Relaxed structures: C2/c YNbO4(010) on P2/c YTaO4(010)

1 cell of YNbO4(010) on 1 of YTaO4(010), with [001] along [100]; the film is strained by +2.2% and −1.7% in the plane and −0.1% along its normal. The learned potential PET-MAD placed the film on the substrate, for up to three pairs of terminations. DFT then relaxed up to 6 Å on each side of the interface, with the rest of the substrate held and the rest of the film rigid, and the same atoms of each slab alone.

The interface (8 Nb, 64 O, 8 Ta and 16 Y atoms), relaxed in r2SCAN+rVV10:
96
Lattice="5.1082 0 0 0.6015 5.2583 0 0 0 56" pbc="T T F"
O 3.682 0.232 6.655
O 1.727 2.405 6.654
Y 5.558 3.946 7.61
Ta 2.702 1.316 7.768
O 1.339 0.078 8.513
O 4.068 2.553 8.515
O 1.681 2.687 9.319
O 4.328 5.2 9.319
Ta 3.005 3.943 10.013
Y 0.15 1.315 10.367
O 4.177 3.128 11.201
O 1.831 4.76 11.199
O 3.886 0.522 12.104
O 1.523 2.107 12.104
Y 0.451 3.944 12.931
Ta 2.705 1.315 13.317
O 1.373 0.04 14.038
O 4.036 2.59 14.038
O 1.674 2.669 14.713
O 4.337 5.219 14.713
Ta 3.005 3.944 15.434
Y 0.15 1.315 15.82
O 4.187 3.151 16.647
O 1.824 4.736 16.647
O 3.886 0.522 17.535
O 1.523 2.107 17.535
Y 0.451 3.944 18.362
Ta 2.705 1.315 18.749
O 1.373 0.04 19.47
O 4.036 2.59 19.47
O 1.674 2.669 20.145
O 4.337 5.219 20.145
Ta 3.005 3.944 20.865
Y 0.15 1.315 21.252
O 4.187 3.151 22.079
O 1.824 4.736 22.079
O 3.883 0.518 22.964
O 1.528 2.11 22.964
Y 0.452 3.943 23.799
Ta 2.705 1.314 24.174
O 1.371 0.05 24.9
O 4.041 2.576 24.9
O 1.677 2.679 25.573
O 4.337 5.205 25.573
Ta 3.008 3.941 26.31
Y 0.153 1.312 26.662
O 4.186 3.135 27.51
O 1.83 4.747 27.51
O 3.879 0.498 28.378
O 1.537 2.125 28.377
Y 0.454 3.941 29.253
Nb 2.708 1.311 29.561
O 1.475 0.019 30.324
O 3.942 2.602 30.324
O 4.029 0.024 31.022
O 1.389 2.597 31.022
Nb 0.154 1.311 31.798
Y 3.01 3.94 32.083
O 1.326 0.487 32.971
O 4.092 2.134 32.972
O 1.627 3.114 33.824
O 4.392 4.765 33.824
Y 2.709 1.31 34.717
Nb 0.456 3.94 34.995
O 4.338 2.65 35.775
O 1.681 5.23 35.775
O 1.784 2.65 36.477
O 4.235 5.23 36.477
Nb 3.01 3.94 37.256
Y 0.155 1.31 37.535
O 4.181 3.114 38.429
O 1.838 4.765 38.428
O 3.881 0.485 39.282
O 1.537 2.136 39.282
Y 0.455 3.94 40.175
Nb 2.709 1.311 40.453
O 1.483 0.021 41.233
O 3.934 2.6 41.233
O 4.038 0.021 41.935
O 1.38 2.601 41.935
Nb 0.155 1.31 42.714
Y 3.01 3.939 42.993
O 1.326 0.485 43.887
O 4.091 2.136 43.886
O 1.638 3.106 44.766
O 4.38 4.773 44.765
Y 2.71 1.311 45.643
Nb 0.455 3.941 45.916
O 4.329 2.638 46.65
O 1.693 5.242 46.651
O 1.722 2.682 47.48
O 4.301 5.199 47.475
Y 0.155 1.312 48.339
Nb 3.009 3.942 48.259
O 3.985 2.85 49.342
O 2.04 5.041 49.344

The slab of P2/c YTaO4(010) alone (32 O, 8 Ta and 8 Y atoms), relaxed in r2SCAN+rVV10:
48
Lattice="5.1082 0 0 0.6015 5.2583 0 0 0 34.56" pbc="T T F"
O 3.682 0.232 6.844
O 1.727 2.405 6.842
Y 5.558 3.946 7.798
Ta 2.702 1.316 7.956
O 1.339 0.078 8.701
O 4.068 2.553 8.703
O 1.681 2.687 9.506
O 4.328 5.2 9.507
Ta 3.005 3.943 10.201
Y 0.15 1.315 10.555
O 4.177 3.128 11.389
O 1.831 4.76 11.387
O 3.886 0.522 12.292
O 1.523 2.107 12.292
Y 0.451 3.944 13.119
Ta 2.705 1.315 13.505
O 1.373 0.04 14.226
O 4.036 2.59 14.226
O 1.674 2.669 14.901
O 4.337 5.219 14.901
Ta 3.005 3.944 15.622
Y 0.15 1.315 16.008
O 4.187 3.151 16.835
O 1.824 4.736 16.835
O 3.886 0.522 17.724
O 1.523 2.107 17.724
Y 0.451 3.944 18.55
Ta 2.705 1.315 18.937
O 1.373 0.04 19.658
O 4.036 2.59 19.658
O 1.674 2.669 20.333
O 4.337 5.219 20.333
Ta 3.005 3.944 21.053
Y 0.15 1.315 21.44
O 4.187 3.151 22.267
O 1.824 4.736 22.267
O 3.876 0.498 23.173
O 1.534 2.131 23.173
Y 0.452 3.944 24.005
Ta 2.705 1.314 24.363
O 1.381 0.05 25.051
O 4.03 2.578 25.052
O 1.64 2.696 25.856
O 4.372 5.189 25.856
Ta 3.006 3.943 26.595
Y 0.151 1.314 26.769
O 3.983 2.858 27.708
O 2.03 5.027 27.708

The strained slab of C2/c YNbO4(010) alone (8 Nb, 32 O and 8 Y atoms), relaxed in r2SCAN+rVV10:
48
Lattice="5.1082 0 0 0.6015 5.2583 0 0 0 34.56" pbc="T T F"
O 3.683 0.216 6.803
O 1.743 2.401 6.803
Y 0.459 3.937 7.788
Nb 2.712 1.308 7.887
O 1.409 0.051 8.662
O 4.016 2.564 8.663
O 4.018 0.004 9.487
O 1.406 2.61 9.487
Nb 0.158 1.307 10.213
Y 3.013 3.936 10.492
O 1.334 0.472 11.373
O 4.09 2.141 11.373
O 1.631 3.11 12.248
O 4.395 4.761 12.249
Y 2.712 1.306 13.141
Nb 0.459 3.935 13.42
O 4.341 2.646 14.2
O 1.684 5.225 14.2
O 1.787 2.646 14.902
O 4.238 5.226 14.902
Nb 3.013 3.935 15.681
Y 0.158 1.306 15.96
O 4.184 3.11 16.854
O 1.841 4.761 16.853
O 3.884 0.48 17.706
O 1.54 2.132 17.707
Y 0.459 3.935 18.599
Nb 2.712 1.306 18.878
O 1.487 0.017 19.658
O 3.938 2.596 19.658
O 4.041 0.016 20.36
O 1.383 2.597 20.36
Nb 0.158 1.306 21.139
Y 3.013 3.935 21.418
O 1.329 0.48 22.311
O 4.095 2.132 22.311
O 1.642 3.102 23.191
O 4.384 4.769 23.189
Y 2.713 1.307 24.067
Nb 0.458 3.937 24.341
O 4.332 2.634 25.075
O 1.697 5.237 25.076
O 1.726 2.677 25.905
O 4.304 5.194 25.9
Nb 3.013 3.938 26.684
Y 0.158 1.307 26.764
O 3.989 2.846 27.767
O 2.043 5.037 27.768
